Relaxed structures: R-3 MgPSe3(0001) on R-3m Sb2Te3(0001)

3 cells of MgPSe3(0001) on 7 of Sb2Te3(0001), with [1-100] along [41-50]; the film is strained by +2.3% and +2.3% in the plane and −1.1% along its normal. The learned potential PET-MAD placed the film on the substrate, for up to three pairs of terminations. DFT then relaxed up to 6 Å on each side of the interface, with the rest of the substrate held and the rest of the film rigid, and the same atoms of each slab alone.

The interface (18 Mg, 18 P, 42 Sb, 54 Se and 63 Te atoms), relaxed in r2SCAN+rVV10:
195
Lattice="-2.141 11.1251 0 -8.5641 -7.4168 0 0 0 61.44" pbc="T T F"
Te -6.418 -3.708 6.601
Te -8.559 0 6.601
Te -4.277 0 6.601
Te -10.7 3.709 6.601
Te -6.418 3.709 6.601
Te -2.136 3.709 6.601
Te -4.277 7.417 6.601
Sb -8.56 -2.469 8.293
Sb -4.278 -2.469 8.293
Sb -6.419 1.239 8.293
Sb -2.137 1.239 8.293
Sb -8.56 4.948 8.293
Sb -4.278 4.948 8.293
Sb -2.137 8.656 8.293
Te -8.562 -4.942 10.265
Te -6.421 -1.234 10.265
Te -2.139 -1.234 10.265
Te -8.562 2.474 10.265
Te -4.28 2.474 10.265
Te -6.421 6.183 10.265
Te -2.139 6.183 10.265
Sb -6.423 -3.708 12.232
Sb -8.564 0 12.232
Sb -4.282 0 12.232
Sb 0 0 12.232
Sb -6.423 3.708 12.232
Sb -2.141 3.708 12.232
Sb -4.282 7.417 12.232
Te -8.564 -2.472 13.933
Te -4.282 -2.472 13.933
Te -6.423 1.236 13.933
Te -2.141 1.236 13.933
Te -8.564 4.944 13.933
Te -4.282 4.944 13.933
Te -2.141 8.653 13.933
Te -8.564 -4.945 16.962
Te -6.423 -1.236 16.962
Te -2.141 -1.236 16.962
Te -8.564 2.472 16.962
Te -4.282 2.472 16.962
Te -6.423 6.181 16.962
Te -2.141 6.181 16.962
Sb -6.423 -3.708 18.663
Sb -8.564 0 18.663
Sb -4.282 0 18.663
Sb 0 0 18.663
Sb -6.423 3.708 18.663
Sb -2.141 3.708 18.663
Sb -4.282 7.417 18.663
Te -8.564 -2.472 20.637
Te -4.282 -2.472 20.637
Te -6.423 1.236 20.637
Te -2.141 1.236 20.637
Te -8.564 4.944 20.637
Te -4.282 4.944 20.637
Te -2.141 8.653 20.637
Sb -8.564 -4.945 22.611
Sb -6.423 -1.236 22.611
Sb -2.141 -1.236 22.611
Sb -8.564 2.472 22.611
Sb -4.282 2.472 22.611
Sb -6.423 6.181 22.611
Sb -2.141 6.181 22.611
Te -6.423 -3.708 24.312
Te -8.564 0 24.312
Te -4.282 0 24.312
Te 0 0 24.312
Te -6.423 3.708 24.312
Te -2.141 3.708 24.312
Te -4.282 7.417 24.312
Te -8.564 -2.472 27.341
Te -4.282 -2.472 27.341
Te -6.423 1.236 27.341
Te -2.141 1.236 27.341
Te -8.564 4.944 27.341
Te -4.282 4.944 27.341
Te -2.141 8.653 27.341
Sb -8.564 -4.945 29.042
Sb -6.423 -1.236 29.042
Sb -2.141 -1.236 29.042
Sb -8.564 2.472 29.042
Sb -4.282 2.472 29.042
Sb -6.423 6.181 29.042
Sb -2.141 6.181 29.042
Te -8.563 -7.417 30.982
Te -6.422 -3.706 31.02
Te -8.561 0.001 31.018
Te -4.281 -0.002 31.023
Te -6.422 3.703 31.014
Te -2.134 3.711 31.018
Te -4.287 7.42 31.018
Sb -8.558 -2.464 32.995
Sb -4.292 -2.466 33
Sb -6.425 1.231 32.998
Sb -2.134 1.235 32.987
Sb -8.572 4.942 32.987
Sb -4.285 4.947 32.955
Sb -2.144 8.666 32.985
Te -2.151 6.21 34.65
Te -8.552 -4.945 34.686
Te -6.421 -1.234 34.701
Te -2.139 -1.234 34.688
Te -8.568 2.47 34.689
Te -4.249 2.458 34.653
Te -6.446 6.152 34.656
Se -7.011 -3.254 38.192
Se -4.201 -0.671 38.193
Se -7.833 0.473 38.197
Se -1.437 1.745 38.177
Se -8.437 4.271 38.172
Se -2.743 9.073 38.174
Se -4.916 2.95 38.27
Se -2.039 5.456 38.272
Se -5.656 6.693 38.261
P -5.617 -4.85 38.792
P -9.913 0.068 38.798
P -3.511 1.332 38.798
Mg -8.488 -7.33 39.834
Mg -9.187 -3.628 39.923
Mg -2.781 -2.37 39.915
Mg -6.348 -1.151 39.884
Mg -7.07 2.55 39.919
Mg -4.204 5.034 39.95
P -5.637 -4.855 41.006
P -9.908 0.091 41.012
P -3.494 1.317 41.011
Se -7.726 -5.287 41.573
Se -4.963 -2.839 41.598
Se -8.501 -1.502 41.605
Se -2.075 -0.278 41.572
Se -5.576 0.892 41.604
Se -9.237 2.116 41.574
Se -2.798 3.321 41.613
Se -6.389 4.668 41.61
Se -3.428 7.107 41.611
Se -7.111 -3.205 44.883
Se -4.179 -0.781 44.883
Se -7.742 0.548 44.884
Se -1.319 1.784 44.884
Se -4.97 2.976 44.883
Se -8.461 4.163 44.883
Se -2.038 5.399 44.883
Se -5.601 6.728 44.884
Se -2.829 9.157 44.883
P -9.199 -3.618 45.466
P -2.776 -2.382 45.466
P -7.058 2.562 45.466
Mg -8.484 -7.329 46.583
Mg -5.629 -4.855 46.557
Mg -6.343 -1.148 46.583
Mg -9.911 0.09 46.557
Mg -3.488 1.326 46.557
Mg -4.202 5.033 46.583
P -9.197 -3.618 47.678
P -2.774 -2.381 47.678
P -7.056 2.563 47.678
Se -7.797 -5.221 48.259
Se -4.862 -2.796 48.259
Se -8.509 -1.602 48.258
Se -2.086 -0.366 48.258
Se -5.656 0.96 48.259
Se -9.144 2.148 48.259
Se -2.721 3.384 48.259
Se -6.368 4.579 48.258
Se -3.515 7.14 48.259
Se -7.028 -3.16 51.509
Se -4.258 -0.724 51.511
Se -7.747 0.455 51.513
Se -1.324 1.691 51.513
Se -4.887 3.021 51.509
Se -8.54 4.22 51.511
Se -2.117 5.456 51.511
Se -5.606 6.635 51.513
Se -2.746 9.201 51.509
P -8.485 -7.327 52.096
P -6.344 -1.146 52.096
P -4.203 5.035 52.096
Mg -5.631 -4.851 53.208
Mg -9.199 -3.617 53.182
Mg -2.776 -2.38 53.182
Mg -9.913 0.093 53.208
Mg -3.49 1.33 53.208
Mg -7.058 2.564 53.182
P -8.485 -7.329 54.305
P -6.344 -1.149 54.305
P -4.203 5.032 54.305
Se -7.795 -5.315 54.882
Se -4.944 -2.75 54.889
Se -8.432 -1.558 54.885
Se -2.009 -0.322 54.885
Se -5.654 0.866 54.882
Se -9.226 2.194 54.889
Se -2.803 3.43 54.889
Se -6.291 4.623 54.885
Se -3.513 7.046 54.882

The strained slab of R-3 MgPSe3(0001) alone (18 Mg, 18 P and 54 Se atoms), relaxed in r2SCAN+rVV10:
90
Lattice="-2.141 11.1251 0 -8.5641 -7.4168 0 0 0 30.24" pbc="T T F"
Se -7.019 -3.241 6.804
Se -4.174 -0.678 6.805
Se -7.818 0.506 6.804
Se -1.395 1.743 6.804
Se -4.878 2.94 6.804
Se -8.456 4.266 6.805
Se -2.033 5.502 6.805
Se -5.677 6.687 6.804
Se -2.737 9.12 6.804
P -5.625 -4.847 7.385
P -9.906 0.098 7.385
P -3.483 1.334 7.385
Mg -8.479 -7.315 8.487
Mg -9.191 -3.608 8.502
Mg -2.768 -2.372 8.502
Mg -6.338 -1.135 8.487
Mg -7.05 2.572 8.502
Mg -4.197 5.046 8.487
P -5.622 -4.846 9.595
P -9.905 0.099 9.595
P -3.481 1.335 9.595
Se -7.709 -5.258 10.179
Se -4.938 -2.83 10.176
Se -8.503 -1.5 10.179
Se -2.079 -0.264 10.179
Se -5.568 0.923 10.179
Se -9.22 2.114 10.176
Se -2.797 3.35 10.176
Se -6.362 4.681 10.179
Se -3.427 7.103 10.179
Se -7.103 -3.202 13.431
Se -4.17 -0.779 13.431
Se -7.733 0.55 13.432
Se -1.31 1.786 13.432
Se -4.962 2.979 13.431
Se -8.452 4.166 13.431
Se -2.029 5.402 13.431
Se -5.592 6.731 13.432
Se -2.821 9.159 13.431
P -9.191 -3.615 14.014
P -2.767 -2.379 14.014
P -7.05 2.565 14.014
Mg -8.475 -7.326 15.131
Mg -5.62 -4.852 15.105
Mg -6.334 -1.145 15.131
Mg -9.902 0.092 15.105
Mg -3.479 1.328 15.105
Mg -4.193 5.035 15.131
P -9.188 -3.615 16.225
P -2.765 -2.379 16.225
P -7.047 2.566 16.225
Se -7.789 -5.218 16.807
Se -4.853 -2.793 16.807
Se -8.501 -1.599 16.806
Se -2.077 -0.363 16.806
Se -5.647 0.962 16.807
Se -9.135 2.151 16.807
Se -2.712 3.387 16.807
Se -6.359 4.582 16.806
Se -3.506 7.143 16.807
Se -7.019 -3.157 20.057
Se -4.249 -0.722 20.059
Se -7.738 0.457 20.06
Se -1.315 1.693 20.06
Se -4.878 3.024 20.057
Se -8.531 4.223 20.059
Se -2.108 5.459 20.059
Se -5.597 6.638 20.06
Se -2.737 9.204 20.057
P -8.476 -7.324 20.644
P -6.336 -1.143 20.644
P -4.194 5.037 20.644
Mg -9.191 -3.614 21.73
Mg -2.768 -2.378 21.73
Mg -7.05 2.567 21.73
Mg -5.622 -4.848 21.755
Mg -9.904 0.096 21.755
Mg -3.481 1.332 21.755
P -8.476 -7.327 22.853
P -6.335 -1.146 22.853
P -4.194 5.035 22.853
Se -7.786 -5.312 23.43
Se -4.936 -2.748 23.436
Se -8.423 -1.555 23.433
Se -2 -0.319 23.433
Se -5.645 0.868 23.43
Se -9.217 2.197 23.436
Se -2.794 3.433 23.436
Se -6.282 4.625 23.433
Se -3.504 7.049 23.43
